Relaxed structures: Os(0001) on Zr-ended SrZrO3(010) (orthorhombic perovskite structure)

The metal film is strained to fit the substrate, and the learned potential PET-MAD placed it. DFT then relaxed the substrate's upper half and the film's two nearest planes, with the rest of the film rigid.

The substrate's slab alone (36 O, 12 Sr and 12 Zr atoms), relaxed in r2SCAN+rVV10:
60
Lattice="5.7761 5.8243 0 -11.5522 5.8243 0 0 0 26.0606" pbc="T T F"
O -2.477 2.742 5.5
O -6.187 5.655 5.5
O -0.411 5.655 5.5
O 5.365 5.655 5.5
O -8.253 8.567 5.5
O -2.477 8.567 5.5
Sr -5.876 3.165 5.641
Sr -0.099 3.165 5.641
Sr -8.565 6.077 5.641
Sr -2.788 6.077 5.641
Sr 2.988 6.077 5.641
Sr -5.876 8.989 5.641
O 1.195 1.719 7.201
O -4.083 4.632 7.201
O 1.693 4.632 7.201
O -4.581 7.544 7.201
O 1.195 7.544 7.201
O -4.083 10.456 7.201
Zr 0.007 0.031 7.485
Zr -2.894 2.943 7.485
Zr 2.882 2.943 7.485
Zr -5.77 5.855 7.485
Zr 0.007 5.855 7.485
Zr -2.894 8.767 7.485
O -1.654 1.245 7.846
O -7.01 4.157 7.846
O -1.234 4.157 7.846
O -7.43 7.069 7.846
O -1.654 7.069 7.846
O -7.01 9.982 7.846
O -3.306 2.969 9.582
O 2.471 2.969 9.582
O -11.136 5.88 9.583
O -5.36 5.88 9.583
O 0.416 5.88 9.583
O -3.305 8.793 9.582
Sr -0.068 2.79 9.712
Sr -8.6 5.703 9.711
Sr -2.824 5.703 9.711
Sr 2.953 5.703 9.711
Sr -5.844 8.614 9.712
Sr -0.068 8.614 9.712
O -1.521 1.385 11.313
O -7.148 4.296 11.316
O -1.372 4.296 11.315
O -7.297 7.21 11.313
O -1.521 7.209 11.313
O -7.148 10.12 11.315
Zr -2.952 2.889 11.532
Zr 2.824 2.889 11.532
Zr -11.484 5.801 11.533
Zr -5.708 5.801 11.533
Zr 0.068 5.801 11.533
Zr -2.952 8.713 11.532
O 1.32 1.576 11.841
O -4.208 4.485 11.84
O 1.568 4.485 11.839
O -4.456 7.4 11.841
O 1.32 7.4 11.841
O -4.208 10.309 11.839

The strained film alone (60 Os atoms), relaxed in r2SCAN+rVV10:
60
Lattice="5.7761 5.8243 0 -11.5522 5.8243 0 0 0 26.0606" pbc="T T F"
Os 0.807 2.011 14.172
Os -1.889 2.787 14.172
Os -4.584 3.564 14.172
Os 2.732 3.952 14.172
Os -7.28 4.341 14.172
Os 0.037 4.729 14.172
Os -9.975 5.117 14.172
Os -2.659 5.505 14.172
Os 4.657 5.894 14.172
Os -5.354 6.282 14.172
Os 1.962 6.67 14.172
Os -8.05 7.059 14.172
Os -0.734 7.447 14.172
Os -3.429 8.223 14.172
Os -6.125 9 14.172
Os 0.434 0.449 16.231
Os -2.262 1.226 16.231
Os 2.359 2.391 16.231
Os -0.336 3.167 16.231
Os -3.032 3.944 16.231
Os 4.285 4.332 16.231
Os -5.727 4.72 16.231
Os 1.589 5.109 16.231
Os -8.423 5.497 16.231
Os -1.106 5.885 16.231
Os -3.802 6.662 16.231
Os -6.497 7.438 16.231
Os 0.819 7.827 16.231
Os -1.877 8.603 16.231
Os -4.572 9.38 16.231
Os 0.809 2.012 18.35
Os -1.886 2.788 18.35
Os -4.582 3.565 18.35
Os 2.735 3.953 18.35
Os -7.277 4.341 18.35
Os 0.039 4.73 18.35
Os -9.973 5.118 18.35
Os -2.656 5.506 18.35
Os 4.66 5.894 18.35
Os -5.352 6.283 18.35
Os 1.965 6.671 18.35
Os -8.047 7.059 18.35
Os -0.731 7.448 18.35
Os -3.426 8.224 18.35
Os -6.122 9.001 18.35
Os 0.424 0.458 20.505
Os -2.271 1.235 20.505
Os 2.35 2.4 20.505
Os -0.346 3.176 20.505
Os -3.041 3.953 20.505
Os 4.275 4.341 20.505
Os -5.737 4.73 20.505
Os 1.58 5.118 20.505
Os -8.432 5.506 20.505
Os -1.116 5.894 20.505
Os -3.811 6.671 20.505
Os -6.507 7.448 20.505
Os 0.81 7.836 20.505
Os -1.886 8.612 20.505
Os -4.582 9.389 20.505
